Relaxed structures: In0.1875Ga0.8125As/Al0.0625Ga0.9375As on GaAs(001)

Each layer is strained to the substrate's lattice, and an alloy is one quasirandom cell.

A superlattice of the two layers (Al2As48Ga42In4), relaxed in r2SCAN:
96
Lattice="7.9917 0 0 0 7.9917 0 0 0 34.3872" pbc="T T T"
Ga 3.996 0 0.726
Ga 3.996 3.996 0.725
In 0 0 0.772
Ga 0 3.996 0.759
As 2.024 3.996 2.171
As 5.968 3.996 2.171
As 2.116 0 2.255
As 5.875 0 2.255
Ga 2.057 2.015 3.625
Ga 5.935 2.015 3.625
Ga 2.057 5.976 3.625
Ga 5.935 5.976 3.625
As 0 1.999 4.925
As 0 5.992 4.925
As 3.996 2.011 5.139
As 3.996 5.98 5.139
In 0 0 6.557
Ga 3.996 0 6.574
In 0 3.996 6.561
Ga 3.996 3.996 6.57
As 2.088 0 8.099
As 5.903 0 8.099
As 2.102 3.996 8.08
As 5.889 3.996 8.08
Ga 2.053 2.01 9.499
Ga 5.938 2.01 9.499
Ga 2.053 5.981 9.499
Ga 5.938 5.981 9.499
As 0 2.084 10.826
As 0 5.908 10.826
As 3.996 1.994 10.992
As 3.996 5.997 10.992
Ga 0 3.996 12.34
In 0 0 12.357
Ga 3.996 0 12.416
Ga 3.996 3.996 12.401
As 1.985 3.996 13.799
As 6.007 3.996 13.799
As 2.075 0 13.898
As 5.917 0 13.898
Ga 2.007 2.023 15.259
Ga 5.984 2.023 15.259
Ga 2.007 5.969 15.259
Ga 5.984 5.969 15.259
As 0 2.001 16.666
As 3.996 2.022 16.688
As 0 5.99 16.666
As 3.996 5.969 16.688
Al 0 0 18.08
Ga 3.996 0 18.082
Ga 0 3.996 18.089
Ga 3.996 3.996 18.121
As 1.996 0 19.499
As 5.996 0 19.499
As 1.991 3.996 19.517
As 6.001 3.996 19.517
Ga 1.997 1.995 20.925
Ga 5.994 1.995 20.925
Ga 1.997 5.997 20.925
Ga 5.994 5.997 20.925
As 0 1.996 22.342
As 3.996 1.998 22.341
As 0 5.996 22.342
As 3.996 5.994 22.341
Ga 0 0 23.758
Ga 3.996 0 23.757
Ga 0 3.996 23.758
Ga 3.996 3.996 23.757
As 1.996 0 25.171
As 5.995 0 25.171
As 1.999 3.996 25.174
As 5.993 3.996 25.174
Ga 1.997 1.996 26.589
Ga 5.995 1.996 26.589
Ga 1.997 5.996 26.589
Ga 5.995 5.996 26.589
As 0 1.993 28.01
As 3.996 1.988 28.001
As 0 5.999 28.01
As 3.996 6.004 28.001
Al 0 0 29.433
Ga 3.996 0 29.44
Ga 0 3.996 29.419
Ga 3.996 3.996 29.393
As 2.015 3.996 30.816
As 5.976 3.996 30.816
As 1.994 0 30.856
As 5.998 0 30.856
Ga 2.013 2.016 32.254
Ga 5.979 2.016 32.254
Ga 2.013 5.976 32.254
Ga 5.979 5.976 32.254
As 0 2.087 33.635
As 0 5.904 33.635
As 3.996 2 33.693
As 3.996 5.992 33.693
